Relaxed structures from a DFT study of the ligand transfer F* + Ga(CH3)3 → CH3* + GaF(CH3)2, which hands CH3 to a top Hf atom (originally bonded to 5 F and 3 O) on fluorinated monoclinic HfO2(-111), with 18.3 F per nm²

They can include metastable forms and reference structures, such as a clean host or a free molecule. Learned potentials proposed many of the starting structures, and made any amorphous part.

A slab (3 C, 48 F, 1 Ga, 9 H, 36 Hf and 48 O atoms), relaxed in r2SCAN+rVV10 with the first 48 atoms held:
145
Lattice="11.8704 0 0 -4.9449 11.0328 0 0 0 27.5" pbc="T T F"
F 9.338 1.95 6.002
F 3.736 5.632 6
F -1.868 9.308 6
F 6.496 1.331 6.55
F 0.893 5.012 6.549
F 7.156 8.689 6.55
F 2.478 2.904 6.79
F 8.741 6.584 6.793
F 3.136 10.257 6.793
F -0.059 2.375 6.91
F 6.208 6.051 6.912
F 0.603 9.726 6.913
F 7.902 3.656 7.112
F 2.297 7.333 7.113
F -3.308 11.009 7.113
F 10.588 0.273 7.436
F 4.982 3.952 7.436
F -0.624 7.63 7.437
O 4.238 0.622 7.831
Hf 9.644 2.478 7.787
O -1.368 4.301 7.831
Hf 4.039 6.155 7.787
O 4.898 7.978 7.832
Hf -1.566 9.832 7.786
Hf 6.326 0.195 8.047
Hf 0.721 3.875 8.045
Hf 6.986 7.552 8.046
Hf 3.796 2.488 8.232
Hf -1.809 6.166 8.234
Hf 4.457 9.844 8.233
F 8.348 0.873 8.5
F 2.743 4.551 8.499
F -2.862 8.229 8.502
Hf 0.484 0.349 8.714
Hf 6.749 4.027 8.713
Hf 1.143 7.705 8.713
F 1.806 2.053 8.871
O 5.873 2.157 8.941
F 8.072 5.729 8.873
O 0.267 5.835 8.941
F 2.467 9.407 8.875
O 6.533 9.512 8.942
O -0.677 2.062 9.205
O 5.588 5.74 9.205
O -0.017 9.419 9.206
O 8.494 3.226 9.455
O 2.889 6.904 9.455
O -2.716 10.583 9.456
O 3.81 2.911 10.172
O -1.794 6.593 10.171
O 4.472 10.268 10.174
O 6.603 0.203 10.483
O 0.996 3.878 10.477
O 7.26 7.559 10.478
O 0.211 0.252 10.816
O 6.476 3.926 10.815
O 0.871 7.606 10.815
Hf 5.503 1.972 11.09
Hf -0.102 5.65 11.088
Hf 6.164 9.327 11.091
O 4.212 0.419 11.271
Hf -0.293 2.311 11.294
O -1.395 4.097 11.26
Hf 5.972 5.988 11.296
O 4.871 7.774 11.273
Hf 0.369 9.665 11.299
O 9.631 1.684 11.535
Hf 8.53 3.471 11.51
O 4.024 5.36 11.53
Hf 2.923 7.146 11.514
O -1.579 9.04 11.536
Hf -2.68 10.826 11.515
Hf 8.344 0.128 11.722
Hf 2.737 3.809 11.717
Hf -2.868 7.487 11.715
O 1.757 1.853 11.991
O 8.022 5.53 11.982
O 2.421 9.203 11.989
O 7.247 1.902 12.339
O 1.637 5.578 12.33
O -3.966 9.26 12.332
O 4.433 2.869 12.639
O -1.176 6.539 12.638
O 5.091 10.217 12.648
O -0.265 2.562 13.351
O 5.995 6.213 13.351
O 0.397 9.9 13.353
O 2.655 0.057 13.605
O 8.934 3.745 13.596
O 3.31 7.397 13.606
F 0.168 0.059 13.938
O 2.366 3.621 13.858
F 6.447 3.718 13.944
O -3.242 7.296 13.852
F 0.828 7.397 13.941
O 3.022 10.964 13.86
Hf 1.492 1.758 14.088
Hf 7.754 5.438 14.082
Hf 2.149 9.103 14.091
F 5.486 1.212 14.307
F -0.113 4.893 14.317
F 6.155 8.551 14.298
Hf 4.447 3.282 14.577
Hf -1.165 6.959 14.576
Hf 5.108 10.63 14.584
Hf 7.513 1.883 14.757
Hf 1.911 5.573 14.772
Hf -3.698 9.246 14.774
O 9.607 1.472 14.921
Hf -1.418 3.293 15.009
O 4 5.147 14.979
Hf 4.853 6.971 15.036
O -1.605 8.827 14.964
Hf -0.753 10.649 15.035
F 3.246 1.834 15.384
F -2.362 5.507 15.383
F 3.913 9.174 15.38
F 0.327 2.133 15.689
F 6.603 5.792 15.69
F 0.991 9.465 15.693
F 8.344 3.358 15.899
F 2.707 7.065 15.907
F -2.892 10.742 15.905
F 5.782 2.855 16.011
F 0.164 6.539 16.016
F 6.476 10.169 15.989
F 7.328 0.733 16.24
F 1.743 4.426 16.261
F 8.035 8.079 16.253
F 4.509 0.147 16.815
F -1.077 3.877 16.808
F 5.176 7.505 16.813
H 9.223 0.966 17.674
H 11.017 0.981 17.694
C 10.112 1.202 18.264
H 7.621 3.6 18.544
H 8.601 5.07 18.47
Ga 10.136 3.072 18.913
C 8.473 4.116 18.988
H 10.114 0.521 19.119
H 0.788 3.287 19.341
H -0.033 4.806 19.74
C -0.107 3.718 19.792
H 8.223 4.351 20.026
H -0.111 3.44 20.849

A slab (3 C, 48 F, 1 Ga, 9 H, 36 Hf and 48 O atoms), relaxed in r2SCAN+rVV10 with the first 48 atoms held:
145
Lattice="11.8704 0 0 -4.9449 11.0328 0 0 0 27.5" pbc="T T F"
F 9.338 1.95 6.002
F 3.736 5.632 6
F -1.868 9.308 6
F 6.496 1.331 6.55
F 0.893 5.012 6.549
F 7.156 8.689 6.55
F 2.478 2.904 6.79
F 8.741 6.584 6.793
F 3.136 10.257 6.793
F -0.059 2.375 6.91
F 6.208 6.051 6.912
F 0.603 9.726 6.913
F 7.902 3.656 7.112
F 2.297 7.333 7.113
F -3.308 11.009 7.113
F 10.588 0.273 7.436
F 4.982 3.952 7.436
F -0.624 7.63 7.437
O 4.238 0.622 7.831
Hf 9.644 2.478 7.787
O -1.368 4.301 7.831
Hf 4.039 6.155 7.787
O 4.898 7.978 7.832
Hf -1.566 9.832 7.786
Hf 6.326 0.195 8.047
Hf 0.721 3.875 8.045
Hf 6.986 7.552 8.046
Hf 3.796 2.488 8.232
Hf -1.809 6.166 8.234
Hf 4.457 9.844 8.233
F 8.348 0.873 8.5
F 2.743 4.551 8.499
F -2.862 8.229 8.502
Hf 0.484 0.349 8.714
Hf 6.749 4.027 8.713
Hf 1.143 7.705 8.713
F 1.806 2.053 8.871
O 5.873 2.157 8.941
F 8.072 5.729 8.873
O 0.267 5.835 8.941
F 2.467 9.407 8.875
O 6.533 9.512 8.942
O -0.677 2.062 9.205
O 5.588 5.74 9.205
O -0.017 9.419 9.206
O 8.494 3.226 9.455
O 2.889 6.904 9.455
O -2.716 10.583 9.456
O 3.812 2.911 10.172
O -1.792 6.587 10.167
O 4.469 10.272 10.177
O 6.604 0.207 10.493
O 0.999 3.868 10.476
O 7.26 7.567 10.482
O 0.214 0.251 10.817
O 6.475 3.927 10.817
O 0.87 7.606 10.816
Hf 5.51 1.974 11.092
Hf -0.092 5.642 11.083
Hf 6.145 9.339 11.107
O 4.207 0.422 11.273
Hf -0.296 2.307 11.296
O -1.389 4.094 11.267
Hf 5.973 5.996 11.301
O 4.864 7.777 11.26
Hf 0.369 9.669 11.301
O 9.626 1.689 11.524
Hf 8.53 3.475 11.516
O 4.034 5.358 11.549
Hf 2.923 7.145 11.517
O -1.587 9.038 11.534
Hf -2.676 10.829 11.503
Hf 8.357 0.13 11.738
Hf 2.741 3.803 11.718
Hf -2.865 7.475 11.695
O 1.762 1.843 12
O 8.017 5.533 11.98
O 2.42 9.205 11.985
O 1.642 5.569 12.322
O 7.248 1.909 12.352
O -3.975 9.265 12.352
O 4.428 2.857 12.638
O -1.166 6.53 12.621
O 5.11 10.233 12.665
O 0.386 9.917 13.347
O -0.28 2.501 13.356
O 6.03 6.313 13.354
O 2.604 0.002 13.619
O 8.927 3.763 13.595
O 3.298 7.396 13.604
O -3.208 7.294 13.833
O 2.357 3.605 13.862
F 6.418 3.762 13.921
F 0.835 7.397 13.92
O 3.004 10.97 13.871
Hf 1.467 1.747 14.094
Hf 7.755 5.446 14.093
Hf 2.131 9.105 14.076
F 0.149 0.002 14.19
F 5.476 1.215 14.315
F -0.105 4.872 14.291
F 6.162 8.672 14.453
Hf 4.429 3.281 14.572
Hf -1.135 6.933 14.557
Hf -3.588 9.247 14.63
Hf 5.028 10.651 14.659
Hf 7.499 1.923 14.758
Hf 1.929 5.567 14.773
O 9.561 1.518 14.94
O 4.025 5.16 14.922
O -1.545 8.806 14.939
Hf -1.422 3.311 15.048
Hf 4.859 7.002 15.045
Hf -0.745 10.659 15.073
F 3.243 1.8 15.368
F -2.369 5.535 15.384
F 3.846 9.133 15.374
F 0.337 2.179 15.703
F 6.605 5.81 15.691
F 0.987 9.48 15.692
F 8.293 3.433 15.888
F 2.729 7.025 15.927
F -2.857 10.679 15.925
F 5.775 2.875 15.999
F 0.211 6.507 15.989
F 7.336 0.772 16.244
F 7.967 8.23 16.196
F 1.81 4.409 16.259
F 5.956 10.419 16.346
F 4.54 0.171 16.841
F -1.074 3.935 16.788
F 5.17 7.464 16.84
H 2.843 10.018 17.903
H 9.417 1.738 17.99
H -0.701 1.766 18.296
H 3.574 8.481 18.427
C 10.215 1.361 18.637
C 3.509 9.549 18.63
Ga 5.267 10.429 18.735
H -4.09 9.94 18.837
H 6.86 8.424 18.854
C 6.888 9.448 19.229
H 10.027 1.786 19.627
H 3.026 9.673 19.605
H 6.99 9.404 20.317

A slab (3 C, 48 F, 1 Ga, 9 H, 36 Hf and 48 O atoms), relaxed in r2SCAN+rVV10 with the first 48 atoms held:
145
Lattice="11.8704 0 0 -4.9449 11.0328 0 0 0 27.5" pbc="T T F"
F 9.338 1.95 6.002
F 3.736 5.632 6
F -1.868 9.308 6
F 6.496 1.331 6.55
F 0.893 5.012 6.549
F 7.156 8.689 6.55
F 2.478 2.904 6.79
F 8.741 6.584 6.793
F 3.136 10.257 6.793
F -0.059 2.375 6.91
F 6.208 6.051 6.912
F 0.603 9.726 6.913
F 7.902 3.656 7.112
F 2.297 7.333 7.113
F -3.308 11.009 7.113
F 10.588 0.273 7.436
F 4.982 3.952 7.436
F -0.624 7.63 7.437
O 4.238 0.622 7.831
Hf 9.644 2.478 7.787
O -1.368 4.301 7.831
Hf 4.039 6.155 7.787
O 4.898 7.978 7.832
Hf -1.566 9.832 7.786
Hf 6.326 0.195 8.047
Hf 0.721 3.875 8.045
Hf 6.986 7.552 8.046
Hf 3.796 2.488 8.232
Hf -1.809 6.166 8.234
Hf 4.457 9.844 8.233
F 8.348 0.873 8.5
F 2.743 4.551 8.499
F -2.862 8.229 8.502
Hf 0.484 0.349 8.714
Hf 6.749 4.027 8.713
Hf 1.143 7.705 8.713
F 1.806 2.053 8.871
O 5.873 2.157 8.941
F 8.072 5.729 8.873
O 0.267 5.835 8.941
F 2.467 9.407 8.875
O 6.533 9.512 8.942
O -0.677 2.062 9.205
O 5.588 5.74 9.205
O -0.017 9.419 9.206
O 8.494 3.226 9.455
O 2.889 6.904 9.455
O -2.716 10.583 9.456
O 3.81 2.911 10.171
O -1.794 6.593 10.171
O 4.472 10.269 10.174
O 6.603 0.202 10.482
O 0.996 3.879 10.477
O 7.26 7.558 10.478
O 0.211 0.251 10.816
O 6.476 3.927 10.815
O 0.871 7.606 10.815
Hf 5.504 1.972 11.09
Hf -0.103 5.65 11.088
Hf 6.164 9.327 11.09
O 4.211 0.42 11.27
Hf -0.293 2.311 11.294
O -1.395 4.097 11.26
Hf 5.972 5.988 11.297
O 4.871 7.774 11.272
Hf 0.368 9.666 11.3
O 9.632 1.684 11.536
Hf 8.53 3.47 11.511
O 4.024 5.361 11.532
Hf 2.924 7.147 11.513
O -1.579 9.04 11.537
Hf -2.68 10.826 11.515
Hf 8.343 0.129 11.72
Hf 2.738 3.808 11.716
Hf -2.868 7.486 11.715
O 1.757 1.852 11.991
O 8.023 5.53 11.983
O 2.421 9.203 11.99
O 7.247 1.902 12.336
O 1.637 5.579 12.332
O -3.966 9.258 12.333
O 4.434 2.868 12.639
O -1.177 6.539 12.638
O 5.091 10.216 12.645
O -0.263 2.565 13.351
O 5.998 6.218 13.352
O 0.398 9.905 13.354
O 2.653 0.054 13.605
O 8.932 3.744 13.598
O 3.307 7.394 13.607
F 0.168 0.059 13.932
O 2.368 3.62 13.855
F 6.445 3.721 13.944
O -3.241 7.296 13.855
F 0.826 7.403 13.936
O 3.023 10.966 13.858
Hf 1.493 1.757 14.09
Hf 7.755 5.437 14.083
Hf 2.148 9.106 14.091
F 5.488 1.215 14.308
F -0.112 4.896 14.313
F 6.156 8.557 14.303
Hf 4.447 3.283 14.577
Hf -1.164 6.96 14.577
Hf 5.107 10.634 14.579
Hf 7.514 1.885 14.764
Hf 1.916 5.581 14.753
Hf -3.694 9.25 14.768
O 9.606 1.476 14.925
Hf -1.413 3.295 15.011
O 4.003 5.149 14.973
Hf 4.855 6.974 15.038
O -1.604 8.829 14.964
Hf -0.752 10.653 15.038
F 3.248 1.832 15.381
F -2.355 5.501 15.384
F 3.916 9.174 15.376
F 0.317 2.112 15.684
F 6.605 5.795 15.691
F 0.99 9.466 15.693
F 8.338 3.366 15.907
F 2.708 7.066 15.906
F -2.89 10.743 15.905
F 5.782 2.858 16.012
F 0.166 6.545 16.013
F 6.47 10.187 15.992
F 7.332 0.729 16.24
F 1.74 4.434 16.242
F 8.029 8.09 16.251
F 4.515 0.154 16.816
F -1.05 3.855 16.811
F 5.175 7.502 16.818
H 10.342 0.646 17.594
H 8.939 1.68 17.995
H 1.436 1.538 18.148
C 9.896 1.296 18.351
H 1.747 3.257 18.47
C 1.197 2.376 18.805
Ga -0.733 2.732 18.898
H 9.677 0.657 19.211
H 9.401 4.494 19.602
H -0.836 5.183 19.614
H 1.567 2.127 19.803
C -1.426 4.296 19.852
H -1.367 4.149 20.934

A slab (1 C, 47 F, 3 H, 36 Hf and 48 O atoms), relaxed in r2SCAN+rVV10 with the first 48 atoms held:
135
Lattice="11.8704 0 0 -4.9449 11.0328 0 0 0 27.5" pbc="T T F"
F 9.338 1.95 6.002
F 3.736 5.632 6
F -1.868 9.308 6
F 6.496 1.331 6.55
F 0.893 5.012 6.549
F 7.156 8.689 6.55
F 2.478 2.904 6.79
F 8.741 6.584 6.793
F 3.136 10.257 6.793
F -0.059 2.375 6.91
F 6.208 6.051 6.912
F 0.603 9.726 6.913
F 7.902 3.656 7.112
F 2.297 7.333 7.113
F -3.308 11.009 7.113
F 10.588 0.273 7.436
F 4.982 3.952 7.436
F -0.624 7.63 7.437
O 4.238 0.622 7.831
Hf 9.644 2.478 7.787
O -1.368 4.301 7.831
Hf 4.039 6.155 7.787
O 4.898 7.978 7.832
Hf -1.566 9.832 7.786
Hf 6.326 0.195 8.047
Hf 0.721 3.875 8.045
Hf 6.986 7.552 8.046
Hf 3.796 2.488 8.232
Hf -1.809 6.166 8.234
Hf 4.457 9.844 8.233
F 8.348 0.873 8.5
F 2.743 4.551 8.499
F -2.862 8.229 8.502
Hf 0.484 0.349 8.714
Hf 6.749 4.027 8.713
Hf 1.143 7.705 8.713
F 1.806 2.053 8.871
O 5.873 2.157 8.941
F 8.072 5.729 8.873
O 0.267 5.835 8.941
F 2.467 9.407 8.875
O 6.533 9.512 8.942
O -0.677 2.062 9.205
O 5.588 5.74 9.205
O -0.017 9.419 9.206
O 8.494 3.226 9.455
O 2.889 6.904 9.455
O -2.716 10.583 9.456
O 3.812 2.916 10.169
O -1.795 6.591 10.173
O 4.472 10.268 10.172
O 6.602 0.202 10.479
O 0.995 3.881 10.48
O 7.262 7.558 10.481
O 0.212 0.249 10.818
O 6.477 3.93 10.817
O 0.871 7.606 10.816
Hf 5.502 1.972 11.089
Hf -0.102 5.649 11.089
Hf 6.165 9.328 11.091
O 4.211 0.417 11.267
Hf -0.292 2.311 11.302
O -1.395 4.098 11.275
Hf 5.973 5.99 11.298
O 4.87 7.776 11.268
Hf 0.368 9.666 11.298
O 9.629 1.685 11.537
Hf 8.529 3.472 11.516
O 4.026 5.363 11.538
Hf 2.925 7.149 11.511
O -1.578 9.036 11.538
Hf -2.679 10.824 11.513
Hf 8.344 0.13 11.715
Hf 2.739 3.806 11.713
Hf -2.868 7.482 11.72
O 1.771 1.849 11.981
O 8.026 5.533 11.99
O 2.421 9.206 11.989
O 7.239 1.902 12.335
O 1.638 5.582 12.337
O -3.966 9.254 12.339
O 4.426 2.858 12.635
O -1.171 6.536 12.642
O 5.094 10.22 12.64
O -0.249 2.545 13.346
O 6.006 6.243 13.353
O 0.397 9.909 13.354
O 2.646 0.042 13.607
O 8.88 3.719 13.607
O 3.303 7.398 13.606
O 2.368 3.625 13.856
F 6.411 3.74 13.934
O -3.233 7.293 13.87
F 0.827 7.409 13.947
O 3.026 10.977 13.853
F 0.17 0.051 13.951
Hf 1.487 1.762 14.079
Hf 7.749 5.432 14.091
Hf 2.15 9.118 14.088
F 5.494 1.221 14.316
F -0.098 4.887 14.343
F 6.161 8.582 14.327
Hf 4.433 3.29 14.574
Hf -1.161 6.968 14.576
Hf 5.1 10.657 14.576
Hf 7.52 1.919 14.732
Hf 1.93 5.593 14.735
Hf -3.685 9.263 14.758
O 9.603 1.496 14.949
O 4.01 5.167 14.952
Hf 4.858 6.992 15.037
O -1.6 8.837 14.968
Hf -0.751 10.665 15.038
Hf -1.423 3.319 15.064
F 3.249 1.824 15.376
F -2.333 5.483 15.374
F 3.915 9.184 15.371
F 0.357 2.169 15.693
F 6.603 5.819 15.698
F 1.002 9.495 15.693
F 8.265 3.421 15.89
F 2.701 7.08 15.9
F -2.905 10.749 15.91
F 5.745 2.878 16.018
F 0.147 6.555 16.03
F 6.408 10.245 16.029
F 7.364 0.784 16.239
F 1.793 4.466 16.254
F 8.015 8.128 16.26
F 4.496 0.14 16.829
F 5.155 7.502 16.829
C -1.186 3.677 17.212
H -0.176 3.99 17.486
H -1.909 4.371 17.643
H 10.522 2.702 17.695

A molecule (2 C, 1 F, 1 Ga and 6 H atoms), relaxed in r2SCAN+rVV10:
10
pbc="F F F"
F 0.191 0.869 -2.038
Ga 0.035 0.169 -0.42
C 1.597 -0.877 0.046
H 2.415 -0.198 0.298
H 1.423 -1.538 0.893
H 1.913 -1.464 -0.816
C -1.643 0.675 0.403
H -1.775 0.248 1.395
H -1.69 1.762 0.474
H -2.467 0.355 -0.236
